Relaxed point defects in CaNb2O4 (Cmm2)

Each is one defect in a periodic cell, named by the atoms that it adds and removes. Nearby atoms may have rearranged, and its site needn't be the most stable one. Unless it was free, the lattice is the bulk crystal's, which may come from another functional.

One interstitial He atom (Ca2HeNb4O8), relaxed in PBEsol with the lattice free:
15
Lattice="5.8161 0 0 -5.8162 0 -5.0569 8.7242 5.9501 0" pbc="T T T"
O -1.33 1.686 -5.049
O 1.536 1.686 -5.049
O 1.578 4.339 -5.049
O 4.444 4.339 -5.049
Nb 3.011 2.959 -4.209
Nb 0.103 3.066 -4.209
Ca 0.103 0.037 -4.029
O 0.103 1.773 -2.574
O 8.827 4.251 -2.574
O 3.011 1.699 -2.506
O 5.919 4.326 -2.506
Nb 4.465 3.012 -1.695
Nb 7.373 3.012 -1.695
He 0.103 0.037 -1.17
Ca 3.011 0.037 -0.933
